Relaxed surfaces of CsIn2Te4 (C2/m)

Miller indices refer to the conventional cell with roughly a = 12.8 Å, b = 7.3 Å, c = 13.1 Å, beta = 113.6°. A slab's termination, or an adsorbate's site, needn't be the most stable one. Unless it was free, the lattice is the bulk crystal's, which may come from another functional.

A (20-1) slab (4 Cs, 8 In and 16 Te atoms), relaxed in r2SCAN+rVV10:
28
Lattice="7.3861 0 0 3.693 11.8493 0 0 0 28.8452" pbc="T T F"
Cs 1.641 0.25 8.325
Te 7.303 8.644 8.819
Te 7.531 3.634 9.844
Te 3.645 6.21 10.339
In 9.088 8.319 10.932
In 5.538 8.33 10.95
Te 3.608 10.373 11.159
Te 3.8 0.851 11.29
In 5.707 2.862 11.806
In 1.885 2.843 11.886
Te 3.788 4.855 12.756
Te 7.325 7.822 13.061
Te 7.444 2.49 13.955
Cs 5.595 11.169 14.374
Cs 9.177 11.225 14.471
Te 3.635 8.055 14.89
Te 3.754 2.723 15.785
Te 7.291 5.69 16.089
In 5.372 7.683 17.039
In 9.194 7.702 16.959
Te 7.279 9.694 17.555
Te 0.085 0.171 17.686
In 1.991 2.226 17.914
In 5.541 2.214 17.895
Te 7.435 4.334 18.506
Te 3.548 6.91 19.001
Te 3.776 1.901 20.026
Cs 9.438 10.294 20.52

A (11-2) slab (6 Cs, 12 In and 24 Te atoms), relaxed in r2SCAN+rVV10 with the first 14 atoms held:
42
Lattice="7.2739 0 0 2.7117 15.5672 0 0 0 30.1631" pbc="T T F"
In 1.684 4.526 13.007
Te 2.739 1.909 13.158
Te 6.209 4.782 13.379
Cs 6.356 1.018 13.853
Te 2.626 6.495 14.774
In 6.362 13.193 14.831
Te 5.668 9.007 14.973
Te 7.842 10.717 15.19
In 7.148 6.532 15.332
Te 3.609 13.23 15.389
Cs 4.442 3.14 16.311
Te 7.3 14.943 16.784
Te 0.785 2.249 17.005
In 4.552 15.199 17.156
Te 2.59 0.565 8.534
Te 8.946 12.911 8.5
Cs 5.411 11.413 8.774
In 7.911 15.325 8.894
Te 6.278 2.064 10.079
Te 2.165 4.912 10.168
Te 4.318 6.637 10.432
In 3.518 2.364 10.465
Te 7.389 8.641 11.254
Cs 3.594 14.403 11.388
In 2.747 8.16 12.118
Te 7.118 13.621 12.138
Te 3.744 10.759 12.276
In 8.24 11.078 12.289
In 5.27 8.647 17.874
Te 2.492 8.966 17.887
Te 6.392 6.104 18.025
In 3.489 11.565 18.045
Cs 2.642 5.322 18.775
Te 6.121 11.084 18.909
In 7.28 1.794 19.698
Te 9.191 13.087 19.731
Te 4.071 14.813 19.995
Te 4.52 2.093 20.084
In 5.599 4.4 21.269
Cs 8.099 8.312 21.389
Te 0.934 3.593 21.63
Te 4.563 6.814 21.663

A (312) slab (8 Cs, 16 In and 32 Te atoms), relaxed in r2SCAN+rVV10 with the first 24 atoms held:
56
Lattice="12.7286 0 0 -2.3487 16.5738 0 0 0 28.8741" pbc="T T F"
In 10.139 1.498 12.192
Cs 8.547 5.72 12.485
Te 4.206 0.632 12.59
In 7.002 9.961 12.759
Te 0.015 0.841 12.927
Te 1.07 9.295 13.361
In 6.812 0.175 13.53
Te 9.608 9.504 13.698
Cs 5.267 4.416 13.804
In 3.675 8.638 14.097
Te 8.427 2.377 14.262
Te -0.011 12.993 14.33
Te 5.047 11.16 14.544
Te 11.687 5.202 14.612
In 1.361 15.515 14.777
Cs 2.118 3.163 15.07
Te 8.157 14.649 15.176
In 0.573 7.404 15.344
Te 3.966 14.858 15.513
Te 7.37 6.738 15.947
In -1.965 14.192 16.115
Te 3.18 6.947 16.284
Cs 11.567 1.859 16.39
In 9.975 6.081 16.682
Te 0.527 15.13 8.52
Te -0.767 10.547 9.392
Te 7.245 0.307 9.51
Cs 3.14 9.715 9.733
Te 10.621 3.36 10.169
In 0.372 12.952 10.22
In 2.616 15.464 10.244
Te 7.474 11.49 10.499
Cs -0.796 7.119 11.006
In 10.06 11.082 11.406
In 0.33 3.195 11.5
Te 2.867 12.992 11.537
Te 2.251 5.017 11.607
Te 6.287 15.678 11.555
Te 5.361 7.73 12.062
Te -1.625 13.68 12.207
Te 6.661 10.473 16.667
Te -0.324 16.423 16.812
Te 5.134 2.563 17.267
Te 11.478 8.475 17.319
Te 2.169 11.161 17.337
In 7.055 4.385 17.374
In 7.705 13.071 17.468
Cs 8.181 0.46 17.868
Te 10.291 12.663 18.376
In 2.421 8.688 18.63
Te 9.493 4.219 18.705
In 4.665 11.201 18.654
Cs 1.896 14.438 19.141
Te 0.14 7.272 19.364
Te 5.803 13.606 19.482
Te 4.51 9.023 20.354

A (111) slab (6 Cs, 12 In and 24 Te atoms), relaxed in r2SCAN+rVV10 with the first 14 atoms held:
42
Lattice="7.2739 0 0 -0.5861 14.7793 0 0 0 30.4639" pbc="T T F"
Te -0.028 3.334 13.264
In 6.362 0.652 13.362
Te 3.609 0.114 13.515
Cs 3.63 4.2 13.989
Te 1.332 10.576 14.373
In 0.871 7.72 14.654
Te 5.397 7.41 14.982
Te 6.714 13.888 15.482
In 3.966 13.578 15.81
Te 3.505 10.722 16.091
Cs 1.793 2.319 16.474
Te 1.814 6.404 16.948
In 6.336 5.867 17.102
Te 5.451 3.185 17.2
Te 3.678 7.261 8.016
Cs 0.092 8.273 8.11
Te 0.045 4.061 8.603
In 2.664 4.952 8.803
Te 5.291 14.359 9.181
Te 1.767 11.21 9.935
Te 3.803 2.982 10.371
In 4.266 12.171 10.398
In 1.061 2.632 10.774
Te 0.029 14.557 11.053
Cs 5.563 6.345 11.265
In 2.732 9.612 12.016
Te 1.866 6.977 12.102
Te 5.449 10.369 12.094
Te 6.662 10.929 18.37
In 2.105 11.686 18.448
Te 2.971 14.321 18.362
Cs 7.135 0.174 19.199
Te 4.808 6.741 19.411
In 4.362 3.887 19.69
Te 1.62 3.537 20.093
In 0.571 9.128 20.065
Te 3.07 10.088 20.529
Te 6.82 6.94 21.283
In 2.76 1.567 21.661
Te 5.378 2.458 21.861
Cs 4.745 13.025 22.354
Te 1.159 14.037 22.448

A (112) slab (6 Cs, 12 In and 24 Te atoms), relaxed in r2SCAN+rVV10 with the first 14 atoms held:
42
Lattice="7.2739 0 0 3.1638 19.2982 0 0 0 26.8082" pbc="T T F"
In 4.847 18.715 12.076
Te 9.373 18.329 12.311
Cs 5.769 13.025 12.413
Te 2.144 2.246 12.556
Te 3.836 6.637 12.864
In 6.588 7.196 12.857
Te 9.427 13.67 13.34
Te 7.472 9.81 13.468
Te 5.79 16.842 13.944
In 3.038 16.283 13.951
Te 4.318 1.936 14.252
Cs 3.856 10.454 14.395
Te 7.526 5.15 14.497
In 4.778 4.764 14.732
Te 2.726 3.881 8.222
Cs 9.684 18.659 8.38
Te 6.18 7.236 8.528
In 5.13 4.806 9.082
Te 7.57 11.68 9.16
Te 3.957 14.953 9.365
In 2.919 12.511 9.547
Te 5.952 18.685 9.46
In 3.563 1.993 10.079
Te 8.152 6.904 10.425
Cs 7.639 15.511 10.387
Te 6.252 2.738 10.507
Te 4.053 10.196 10.545
In 8.593 9.741 10.887
In 8.306 13.738 15.922
Te 7.484 1.444 16.301
Te 5.572 13.284 16.263
Cs 1.987 7.969 16.421
Te 8.748 16.575 16.384
In 2.898 2.189 16.729
Te 3.674 4.795 17.348
In 6.706 10.968 17.261
Te 5.669 8.526 17.443
Te 2.055 11.8 17.648
In 4.496 18.674 17.726
Te 3.446 16.243 18.28
Cs 7.216 4.82 18.428
Te 3.735 0.3 18.586

A (31-4) slab (8 Cs, 16 In and 32 Te atoms), relaxed in r2SCAN+rVV10 with the first 20 atoms held:
56
Lattice="12.7286 0 0 -2.7363 15.5629 0 0 0 27.5268" pbc="T T F"
In 9.42 1.184 11.787
Te 7.396 12.565 11.932
Te 4.605 4.463 12.404
Te 1.436 7.412 12.369
Te 8.638 14.873 12.841
In 9.35 10.691 12.986
In 6.317 2.33 13.116
Cs 7.745 6.543 13.089
Te -0.771 11.591 13.516
Te 3.419 11.239 13.697
Te 8.922 3.011 13.83
Te 0.384 2.659 14.011
Cs 4.596 7.707 14.438
In 6.024 11.92 14.411
In 2.991 3.559 14.541
Te 0.967 14.94 14.685
Te 7.736 9.787 15.123
Te 10.905 6.838 15.158
Te 4.945 1.685 15.595
In 2.921 13.066 15.74
Te 3.505 6.526 8.175
Cs 5.401 2.038 8.772
Te 1.186 10.369 9.246
Te 10.427 12.978 9.297
Te 10.864 1.922 9.476
Te 7.829 4.813 9.547
In 5.925 6.639 9.496
Te 2.358 12.712 10.147
Cs 1.531 4.028 10.177
In 3.025 8.388 10.231
In 9.918 15.514 10.29
Te 9.85 8.888 10.912
Te 5.653 9.054 10.883
In -0.174 13.453 10.99
Te 2.493 0.677 11.232
Te 6.849 0.051 11.588
Cs 10.957 5.257 11.576
In -0.268 9.512 11.612
In -0.12 4.738 15.914
Te 5.492 14.2 15.938
Cs 1.384 8.993 15.95
Te 9.848 13.573 16.295
In 12.515 0.798 16.536
Te 6.688 5.196 16.644
Te 2.491 5.362 16.615
In -0.314 14.299 17.237
In 9.316 5.862 17.296
Cs 10.81 10.222 17.35
Te 9.983 1.538 17.38
In 6.416 7.611 18.031
Te 4.512 9.437 17.98
Te 1.477 12.328 18.051
Te 1.914 1.272 18.23
Te 11.155 3.881 18.281
Cs 6.94 12.212 18.755
Te 8.836 7.724 19.352

A (11-3) slab (6 Cs, 12 In and 24 Te atoms), relaxed in r2SCAN+rVV10 with the first 14 atoms held:
42
Lattice="7.2739 0 0 -1.0383 20.3046 0 0 0 25.8331" pbc="T T F"
In 2.838 8.146 11.883
Cs 3.63 13.854 12.012
In 4.395 19.599 12.168
Te 0.086 8.315 12.416
Te 1.647 19.936 12.468
Te 4.318 5.827 12.819
Te -0.028 13.154 12.898
Te 5.451 17.092 12.935
Te 2.144 4.114 13.014
Te 6.376 1.626 13.417
Te 3.776 10.31 13.365
In 1.028 10.647 13.666
Cs 1.793 16.392 13.821
In 3.624 1.795 13.95
Cs 0.134 8.282 7.849
Te 5.364 14.774 8.72
Te 3.61 7.897 9.149
Te 1.804 11.706 9.061
In 0.75 14.154 9.124
Te 0.813 0.717 9.176
Te 4.879 19.308 9.323
Te 3.852 2.821 9.536
Te 0.181 5.189 9.889
Te 1.765 16.633 9.873
In 4.666 5.432 9.968
Cs 5.455 11.111 10.065
In 6.271 16.953 10.232
In 6.503 2.618 10.391
In -0.041 7.323 15.442
In 6.426 13.292 15.601
Cs -0.032 19.135 15.768
In 1.796 4.509 15.866
Te 6.281 4.752 15.944
Te 3.658 13.613 15.96
Te 2.609 7.12 16.297
Te 0.544 10.938 16.51
Te 2.852 2.044 16.684
Te 5.649 9.224 16.658
In 4.673 16.092 16.709
Te 3.619 18.539 16.772
Te 0.06 15.471 17.113
Cs 6.328 1.659 17.984

A (421) slab (10 Cs, 20 In and 40 Te atoms), relaxed in r2SCAN+rVV10 with the first 29 atoms held:
70
Lattice="16.222 0 0 5.18 15.9177 0 0 0 28.0406" pbc="T T F"
Te 8.071 2.197 11.92
In 16.051 9.844 12.035
In 5.262 1.943 12.109
Te 15.229 4.206 12.415
Te 11.021 5.934 12.476
Te 17.467 7.487 12.481
Te 13.26 9.215 12.542
In 7.004 11.477 12.848
In 12.437 3.577 12.922
Te 4.196 11.224 13.037
Te 8.628 9.262 13.431
Cs 4.898 7.532 13.513
Te 11.817 13.796 13.638
Cs 15.547 15.525 13.556
Te 16.25 11.833 14.033
In 2.828 3.563 14.148
In 13.441 11.58 14.221
Te 7.185 13.842 14.527
Te 4.244 1.206 14.594
Te 19.2 15.57 14.588
Te 16.258 2.934 14.655
In 10.003 5.196 14.961
In 4.394 13.213 15.035
Te 7.194 4.943 15.149
Te 11.627 2.98 15.544
Cs 7.897 1.251 15.626
Cs 18.546 9.244 15.669
Te 14.816 7.514 15.751
Te 3.026 5.552 16.145
Te 4.204 0.92 8.362
Te 16.113 2.938 8.37
Cs 4.639 11.864 8.784
Te 17.022 10.549 9.505
Te 5.133 8.322 9.687
In 1.949 1.787 9.753
Te 14.674 13.772 10.085
Te 12.299 10.395 10.246
Te 7.98 12.223 10.338
In 18.831 8.645 10.388
Te 10.083 15.425 10.62
In 14.916 1.915 10.661
Cs 7.714 5.745 10.675
In 12.938 15.602 10.728
Te 12.157 1.696 10.855
In 9.788 10.398 11.219
Cs 18.281 13.908 11.24
Te 3.43 3.947 11.396
Te 5.791 15.9 11.46
In 16.467 5.267 16.329
In 11.191 13.304 16.36
Te 10.167 7.639 16.549
Te 6.001 9.399 16.701
Te 12.433 10.875 16.722
In 17.819 14.371 16.667
Te 8.299 12.908 16.859
In 7.407 7.014 17.042
Te 15.293 14.654 17.386
In 8.675 15.673 17.537
Te 19.69 12.507 17.554
In 13.49 6.083 17.701
Te 1.645 1.629 17.839
Cs 5.332 3.138 17.915
Cs 15.872 11.053 18.286
Te 11.291 15.266 18.378
Te 15.262 4.272 18.668
In 4.632 8.147 18.755
Te 11.064 6.447 18.869
Te 18.32 8.316 19.458
Te 6.54 6.33 19.626
Cs 2.381 4.725 20.241
